Relaxed crystal structures

Fe2P (P-62m), relaxed in PBE:
{"group": "P-62m", "cell": {"a": 5.8, "c": 3.43}, "sites": [["Fe", "3f", 0.2572, 0, 0], ["Fe", "3g", 0.5906, 0, 0.5], ["P", "2c", "1/3", "2/3", 0], ["P", "1b", 0, 0, 0.5]]}
